Relaxed structures from a DFT study of these cases:
- the reaction Mg(PMe3)* + PMe3(g) → Mg(PMe3)2* at a top Mg atom (originally bonded to 5 Cl) on MgCl2(10-14)
- the reaction Mg(PMe3)2* + 2 Cl* → Mg vacancy + MgCl2(PMe3)2(g) at a top Mg atom (originally bonded to 5 Cl) on MgCl2(10-14)
- the reaction Mg* + 2 Cl* → Mg vacancy + MgCl2(g) at a top Mg atom (originally bonded to 5 Cl) on MgCl2(10-14)
- the reaction Mg* + 2 Cl* + 2 PMe3(g) → Mg vacancy + MgCl2(PMe3)2(g) at a top Mg atom (originally bonded to 5 Cl) on MgCl2(10-14)
- the etch reaction MgCl2(s) + 2 PMe3(g) → MgCl2(PMe3)2(g) of bulk MgCl2 (R-3m)
- a top Mg atom (originally bonded to 5 Cl) carrying 1 PMe3 on MgCl2(10-14)
- a top Mg atom (originally bonded to 5 Cl) carrying 2 PMe3 on MgCl2(10-14)

They can include metastable forms and reference structures, such as a clean host or a free molecule. Learned potentials proposed many of the starting structures, and made any amorphous part.

A slab (C6Cl48H18Mg24P2), relaxed in r2SCAN+rVV10 with the first 18 atoms held:
98
Lattice="13.0282 0 0 -5.1109 11.9838 0 0 0 27.5" pbc="T T F"
Cl 9.892 1.832 6.002
Cl 6.869 3.83 6.003
Cl 3.846 5.826 6.003
Cl 0.823 7.823 6.002
Cl -2.2 9.82 6
Cl 7.805 11.818 6
Cl 5.068 1.102 6.438
Cl 2.045 3.099 6.439
Cl -0.978 5.096 6.438
Cl 9.027 7.093 6.437
Cl 6.004 9.091 6.437
Cl 2.981 11.088 6.437
Mg 7.574 1.609 6.532
Mg 4.551 3.606 6.533
Mg 1.528 5.603 6.533
Mg -1.496 7.6 6.531
Mg 8.51 9.597 6.531
Mg 5.486 11.595 6.531
Cl 6.446 6.483 8.785
Mg 4.941 0.931 8.924
Mg -1.09 4.893 8.938
Mg 8.952 6.926 8.882
Mg 5.9 8.947 8.895
Mg 2.875 10.946 8.922
Cl 2.502 0.492 9.006
Cl 7.413 1.397 8.961
Cl -0.532 2.484 9.013
Mg 1.895 2.903 8.952
Cl 4.392 3.379 8.966
Cl 9.477 4.524 8.978
Cl 1.39 5.371 8.959
Cl -1.625 7.381 8.954
Cl 3.449 8.492 8.964
Cl 8.358 9.373 8.956
Cl 0.426 10.492 8.973
Cl 5.345 11.372 8.97
Mg 6.405 6.321 11.162
Cl -1.107 4.862 11.438
Cl 8.77 6.844 11.362
Cl 0.935 7.92 11.448
Mg 3.385 8.428 11.447
Cl 5.842 8.701 11.431
Cl 2.814 10.814 11.436
Cl 4.884 0.834 11.455
Cl 9.885 2.064 11.492
Cl 1.832 2.816 11.473
Mg 9.508 4.408 11.539
Cl 3.978 5.893 11.483
Cl -2.077 9.917 11.472
Mg 0.362 10.409 11.475
Mg 2.383 0.398 11.551
Mg -0.748 2.309 11.61
Cl 6.894 3.967 11.592
Cl 7.904 11.902 11.61
Mg 3.544 5.763 13.816
Mg 7.285 3.547 13.943
Mg 0.717 7.744 13.85
Mg -2.276 9.747 13.893
Cl 2.43 0.207 14.044
Cl -0.723 2.246 14.028
Cl 9.272 4.743 13.962
Cl 3.28 8.164 13.964
Cl 0.318 10.216 13.968
Cl 5.345 11.284 14.064
Mg 7.735 11.722 14.229
Cl 8.468 9.395 14.317
Cl 1.334 5.451 14.392
Cl -1.527 7.556 14.55
Cl 5.384 4.753 14.847
Cl 7.792 1.58 14.992
Mg 10.36 1.079 15.654
H -1.439 4.87 15.75
H 2.434 10.6 16.031
H 3.873 9.624 16.311
Cl 12.543 0.216 16.6
H -0.237 3.91 16.61
C -1.19 4.427 16.713
H 8.836 4.835 16.665
C 3.126 10.249 16.798
P 10.561 3.219 17.171
C 9.107 4.258 17.549
H -1.107 5.216 17.465
H 2.584 9.666 17.548
P 3.97 11.678 17.546
H 6.988 0.864 17.814
H 8.26 3.628 17.826
H 9.327 4.95 18.366
H 5.758 10.288 18.356
C 7.73 0.468 18.508
H 12.002 2.102 18.756
C 11.102 2.711 18.844
C 4.985 10.886 18.84
H 8.112 1.294 19.109
H 2.143 11.726 19.17
H 10.327 2.114 19.324
H 5.488 11.645 19.439
H 11.307 3.587 19.465
H 4.377 10.253 19.489

A slab (C6Cl48H18Mg24P2), relaxed in r2SCAN+rVV10 with the first 18 atoms held:
98
Lattice="13.0282 0 0 -5.1109 11.9838 0 0 0 27.5" pbc="T T F"
Cl 9.892 1.832 6.002
Cl 6.869 3.83 6.003
Cl 3.846 5.826 6.003
Cl 0.823 7.823 6.002
Cl -2.2 9.82 6
Cl 7.805 11.818 6
Cl 5.068 1.102 6.438
Cl 2.045 3.099 6.439
Cl -0.978 5.096 6.438
Cl 9.027 7.093 6.437
Cl 6.004 9.091 6.437
Cl 2.981 11.088 6.437
Mg 7.574 1.609 6.532
Mg 4.551 3.606 6.533
Mg 1.528 5.603 6.533
Mg -1.496 7.6 6.531
Mg 8.51 9.597 6.531
Mg 5.486 11.595 6.531
Cl 0.41 10.478 8.781
Mg 4.939 0.955 8.898
Mg 1.903 2.914 8.948
Mg -1.099 4.895 8.937
Mg 8.916 6.914 8.911
Cl -1.627 7.389 8.949
Mg 5.905 8.916 8.914
Mg 2.902 10.941 8.9
Cl 2.513 0.482 9.02
Cl 7.407 1.374 8.967
Cl -0.512 2.485 9.003
Cl 4.395 3.376 8.969
Cl 9.489 4.527 8.976
Cl 1.384 5.379 8.956
Cl 6.449 6.496 8.968
Cl 3.422 8.502 8.968
Cl 8.367 9.383 8.954
Cl 5.343 11.367 8.97
Mg 0.309 10.333 11.145
Cl 4.905 0.723 11.446
Cl 9.934 2.034 11.422
Cl -1.103 4.864 11.443
Cl 3.913 5.931 11.435
Cl 8.852 6.872 11.389
Cl 5.816 8.812 11.427
Cl 2.688 10.768 11.442
Cl 1.852 2.825 11.462
Cl 6.952 3.967 11.527
Mg 6.435 6.395 11.493
Cl 0.855 7.931 11.472
Mg 3.413 8.386 11.459
Cl -2.051 9.87 11.532
Mg 2.401 0.448 11.56
Mg -0.73 2.317 11.588
Mg 9.469 4.365 11.558
Cl 7.949 11.881 11.613
Mg 3.904 5.538 13.823
Mg 0.952 7.351 13.776
Mg -2.556 9.793 13.867
Cl 5.246 11.35 13.891
Cl -0.694 2.248 13.996
Mg 7.067 3.794 13.972
Cl 9.319 4.685 13.962
Cl 6.225 6.315 13.996
Cl 3.209 8.147 13.966
Cl 2.448 0.173 14.064
Mg 7.603 11.761 14.195
Cl 4.701 3.403 14.419
Cl 1.571 5.224 14.417
Cl 8.292 9.364 14.358
Cl -0.72 8.626 14.841
Cl 7.798 1.776 14.96
H 2.319 10.543 15.369
Mg 10.151 1.057 15.586
H -1.444 4.74 15.828
H 5.013 9.357 16.068
C 2.227 10.701 16.444
Cl 12.376 0.169 16.55
H 1.509 11.506 16.6
H -0.28 3.712 16.663
H 8.825 4.772 16.667
C -1.212 4.265 16.781
H 1.866 9.786 16.92
C 4.792 9.635 17.099
P 3.855 11.198 17.103
P 10.481 3.101 17.201
C 9.067 4.198 17.561
H -1.099 5.024 17.558
H 4.227 8.835 17.584
H 5.742 9.786 17.612
H 8.197 3.599 17.834
H 9.303 4.887 18.374
H 11.842 1.91 18.801
C 10.959 2.544 18.875
C 3.491 11.414 18.884
H 7.974 0.31 19.031
H 10.149 1.959 19.312
H 2.975 10.541 19.29
H 4.424 11.557 19.431
H 11.168 3.398 19.523

A slab (C6Cl48H18Mg24P2), relaxed in r2SCAN+rVV10 with the first 18 atoms held:
98
Lattice="13.0282 0 0 -5.1109 11.9838 0 0 0 27.5" pbc="T T F"
Cl 9.892 1.832 6.002
Cl 6.869 3.83 6.003
Cl 3.846 5.826 6.003
Cl 0.823 7.823 6.002
Cl -2.2 9.82 6
Cl 7.805 11.818 6
Cl 5.068 1.102 6.438
Cl 2.045 3.099 6.439
Cl -0.978 5.096 6.438
Cl 9.027 7.093 6.437
Cl 6.004 9.091 6.437
Cl 2.981 11.088 6.437
Mg 7.574 1.609 6.532
Mg 4.551 3.606 6.533
Mg 1.528 5.603 6.533
Mg -1.496 7.6 6.531
Mg 8.51 9.597 6.531
Mg 5.486 11.595 6.531
Mg 4.953 0.938 8.919
Mg 1.936 2.939 8.938
Mg -1.09 4.919 8.918
Cl 1.398 5.391 8.949
Mg 8.922 6.936 8.924
Cl -1.637 7.395 8.946
Cl 3.439 8.469 8.928
Mg 5.896 8.922 8.914
Cl 0.394 10.484 8.929
Mg 2.864 10.91 8.884
Cl 2.498 0.514 9.036
Cl 7.426 1.381 8.964
Cl -0.496 2.5 9.008
Cl 4.421 3.386 8.965
Cl 9.474 4.523 8.987
Cl 6.469 6.495 9.025
Cl 8.358 9.395 8.959
Cl 5.335 11.37 8.962
Cl 4.937 0.816 11.435
Cl -1.096 4.915 11.396
Cl 8.886 6.886 11.425
Cl 0.882 7.904 11.416
Mg 3.359 8.34 11.414
Cl 5.792 8.86 11.428
Mg 0.309 10.357 11.415
Cl 2.767 10.759 11.37
Cl 10.029 2.058 11.514
Cl 1.9 2.885 11.452
Mg 9.48 4.398 11.507
Cl 3.984 5.932 11.517
Cl -2.146 9.98 11.51
Mg 2.457 0.482 11.567
Mg -0.619 2.451 11.553
Mg 6.462 6.455 11.554
Cl 0.033 0.046 11.852
Cl 7.007 4.045 11.859
H 7.808 1.487 13.084
H 5.358 11.771 13.072
H 4.264 10.556 13.74
Mg 0.738 7.681 13.827
H 2.039 11.982 13.771
Mg 3.855 5.792 13.938
Mg -2.229 9.797 13.932
Cl 0.285 10.178 13.943
C 7.62 0.947 14.012
Cl -0.509 2.561 14.023
Cl 9.55 4.663 13.962
Cl 3.209 8.249 13.952
C 4.94 11.368 13.993
Cl 2.663 0.376 14.093
Cl 6.299 6.62 14.079
Mg 7.082 4.321 14.427
Cl 1.518 5.508 14.442
Mg 0.233 0.167 14.46
Cl -1.546 7.552 14.496
Cl 8.525 9.736 14.541
H 6.933 1.507 14.65
Cl 4.736 3.712 14.637
H 5.726 10.955 14.63
P 9.172 0.674 14.922
Mg 10.403 2.836 15.378
H 2.923 10.889 16.119
C 3.499 11.77 16.409
Cl 7.918 3.46 16.471
Cl 12.276 0.462 16.553
H 0.565 4.526 16.875
H 7.985 0.448 17.009
H -1.848 6.22 17.008
H 4.369 11.464 16.991
P 11.362 3.864 17.503
H 0.532 2.902 17.572
C 0.142 3.915 17.672
C -2.202 5.575 17.813
H 9.736 5.609 17.821
H 0.429 4.328 18.641
H -1.818 5.939 18.767
H 11.169 1.935 18.93
H 9.717 2.953 19.011
C 10.807 2.962 18.984
H 11.188 3.436 19.891

A slab (C6Cl48H18Mg24P2), relaxed in r2SCAN+rVV10 with the first 18 atoms held:
98
Lattice="13.0282 0 0 -5.1109 11.9838 0 0 0 27.5" pbc="T T F"
Cl 9.892 1.832 6.002
Cl 6.869 3.83 6.003
Cl 3.846 5.826 6.003
Cl 0.823 7.823 6.002
Cl -2.2 9.82 6
Cl 7.805 11.818 6
Cl 5.068 1.102 6.438
Cl 2.045 3.099 6.439
Cl -0.978 5.096 6.438
Cl 9.027 7.093 6.437
Cl 6.004 9.091 6.437
Cl 2.981 11.088 6.437
Mg 7.574 1.609 6.532
Mg 4.551 3.606 6.533
Mg 1.528 5.603 6.533
Mg -1.496 7.6 6.531
Mg 8.51 9.597 6.531
Mg 5.486 11.595 6.531
Mg 4.953 0.938 8.919
Mg 1.937 2.939 8.937
Mg -1.091 4.919 8.917
Cl 1.398 5.391 8.948
Mg 8.922 6.936 8.925
Cl -1.637 7.395 8.946
Cl 3.439 8.469 8.928
Mg 5.896 8.921 8.914
Cl 0.394 10.484 8.93
Mg 2.863 10.91 8.885
Cl 2.497 0.514 9.035
Cl 7.426 1.381 8.964
Cl -0.496 2.5 9.007
Cl 4.421 3.386 8.964
Cl 9.474 4.523 8.988
Cl 6.469 6.495 9.027
Cl 8.358 9.395 8.96
Cl 5.335 11.37 8.962
Cl 4.937 0.816 11.434
Cl 1.901 2.886 11.45
Cl -1.096 4.916 11.396
Cl 8.886 6.886 11.426
Cl 0.882 7.904 11.417
Mg 3.359 8.34 11.415
Cl 5.792 8.86 11.428
Mg 0.309 10.357 11.415
Cl 2.767 10.759 11.37
Cl 10.03 2.057 11.513
Mg -0.619 2.452 11.55
Mg 9.48 4.398 11.51
Cl 3.983 5.932 11.518
Cl -2.147 9.981 11.511
Mg 2.457 0.483 11.566
Mg 6.462 6.455 11.555
Cl 0.033 0.046 11.854
Cl 7.008 4.045 11.86
H 7.807 1.486 13.075
H 5.349 11.769 13.067
H 4.257 10.555 13.742
H 7.141 0.004 13.772
Mg 0.736 7.68 13.827
Mg 3.855 5.793 13.939
Mg -2.23 9.8 13.934
Cl 0.284 10.178 13.944
C 7.617 0.952 14.006
Cl -0.502 2.568 14.018
Cl 9.552 4.655 13.965
Cl 3.208 8.249 13.952
C 4.934 11.368 13.991
Cl 2.664 0.38 14.092
Cl 6.3 6.62 14.081
Mg 7.083 4.32 14.431
Cl 1.517 5.509 14.446
Mg 0.234 0.175 14.458
Cl -1.549 7.553 14.492
H 6.933 1.519 14.641
Cl 4.735 3.712 14.635
Cl 8.527 9.745 14.552
H 5.722 10.958 14.626
P 9.167 0.676 14.917
Mg 10.417 2.826 15.378
H 2.917 10.892 16.116
C 3.492 11.775 16.405
Cl 12.261 0.481 16.546
Cl 7.912 3.46 16.476
H 0.559 4.54 16.885
H 7.976 0.454 17.002
H -1.859 6.228 16.999
H 4.36 11.471 16.99
P 11.354 3.874 17.504
H 0.526 2.919 17.589
C 0.133 3.931 17.683
C -2.217 5.585 17.803
H 9.721 5.616 17.804
H 0.414 4.349 18.652
H -1.84 5.954 18.759
H 11.156 1.95 18.936
H 9.703 2.968 19.008
C 10.793 2.977 18.985
H 11.171 3.455 19.892

A slab (C6Cl48H18Mg24P2), relaxed in r2SCAN+rVV10 with the first 18 atoms held:
98
Lattice="13.0282 0 0 -5.1109 11.9838 0 0 0 27.5" pbc="T T F"
Cl 9.892 1.832 6.002
Cl 6.869 3.83 6.003
Cl 3.846 5.826 6.003
Cl 0.823 7.823 6.002
Cl -2.2 9.82 6
Cl 7.805 11.818 6
Cl 5.068 1.102 6.438
Cl 2.045 3.099 6.439
Cl -0.978 5.096 6.438
Cl 9.027 7.093 6.437
Cl 6.004 9.091 6.437
Cl 2.981 11.088 6.437
Mg 7.574 1.609 6.532
Mg 4.551 3.606 6.533
Mg 1.528 5.603 6.533
Mg -1.496 7.6 6.531
Mg 8.51 9.597 6.531
Mg 5.486 11.595 6.531
Mg 4.954 0.938 8.918
Mg 1.939 2.941 8.932
Mg -1.094 4.922 8.917
Cl 1.397 5.393 8.948
Mg 8.922 6.935 8.93
Cl -1.638 7.397 8.946
Cl 3.439 8.468 8.929
Mg 5.897 8.92 8.916
Cl 0.391 10.483 8.93
Mg 2.862 10.909 8.884
Cl 2.497 0.513 9.034
Cl 7.426 1.38 8.963
Cl -0.495 2.502 8.999
Cl 4.423 3.387 8.963
Cl 9.473 4.524 8.996
Cl 6.471 6.495 9.032
Cl 8.358 9.394 8.961
Cl 5.334 11.369 8.962
Cl 4.938 0.817 11.432
Cl 1.904 2.889 11.441
Cl -1.096 4.919 11.394
Cl 8.889 6.884 11.436
Cl 0.878 7.906 11.419
Mg 3.359 8.341 11.416
Cl 5.793 8.859 11.431
Mg 0.306 10.358 11.415
Cl 2.763 10.759 11.368
Cl 10.038 2.054 11.506
Mg -0.616 2.456 11.533
Mg 9.481 4.396 11.527
Cl 3.982 5.934 11.519
Cl -2.153 9.987 11.52
Mg 2.46 0.488 11.563
Mg 6.463 6.452 11.563
Cl 0.034 0.049 11.861
Cl 7.01 4.047 11.862
H 7.803 1.514 13.059
H 5.328 11.765 13.062
H 7.121 0.035 13.743
H 4.227 10.559 13.738
Mg 0.731 7.686 13.829
Mg 3.852 5.795 13.941
Mg -2.232 9.815 13.943
Cl 0.284 10.184 13.949
C 7.603 0.977 13.985
Cl -0.463 2.6 13.995
Cl 9.552 4.61 13.987
Cl 3.207 8.251 13.95
C 4.907 11.369 13.986
Cl 2.67 0.399 14.091
Cl 6.3 6.613 14.088
Mg 7.079 4.305 14.447
Mg 0.24 0.21 14.454
Cl 1.514 5.521 14.462
Cl -1.562 7.56 14.477
H 6.919 1.545 14.62
Cl 4.721 3.707 14.618
Cl 8.531 9.787 14.607
H 5.692 10.959 14.624
P 9.144 0.686 14.905
Mg 10.489 2.771 15.389
H 2.876 10.908 16.095
C 3.451 11.789 16.388
Cl 12.196 0.577 16.515
Cl 7.862 3.453 16.501
H 0.499 4.651 16.922
H -1.977 6.268 16.946
H 7.933 0.472 16.978
H 4.311 11.482 16.984
P 11.299 3.934 17.506
H 0.499 3.048 17.665
C 0.072 4.05 17.725
H 9.609 5.625 17.739
C -2.329 5.631 17.758
H 0.319 4.498 18.689
H -1.981 6.03 18.713
H 11.133 2.034 18.976
H 9.646 3.003 18.99
C 10.736 3.049 18.993
H 11.075 3.558 19.898

A molecule (C6Cl2H18MgP2), relaxed in r2SCAN+rVV10:
29
C6Cl2H18MgP2
Mg -0.818 -0.531 0.764
Cl -0.401 -0.091 2.948
Cl -2.359 -1.699 -0.419
P 1.321 -1.856 0.139
C 1.087 -3.446 0.998
C 1.624 -2.364 -1.585
C 2.954 -1.307 0.733
H 0.165 -3.908 0.643
H 1.926 -4.122 0.822
H 0.986 -3.26 2.068
H 1.902 -1.496 -2.185
H 0.703 -2.779 -1.994
H 2.419 -3.109 -1.648
H 3.711 -2.082 0.596
H 3.262 -0.41 0.195
H 2.874 -1.058 1.791
P -1.325 1.853 -0.113
C -2.971 2.201 0.589
C -0.335 3.279 0.44
C -1.573 2.147 -1.895
H -2.913 2.142 1.677
H -3.671 1.44 0.243
H -3.33 3.19 0.295
H -0.817 4.225 0.182
H 0.653 3.246 -0.02
H -0.209 3.217 1.521
H -2.015 3.127 -2.081
H -2.23 1.37 -2.287
H -0.618 2.081 -2.418
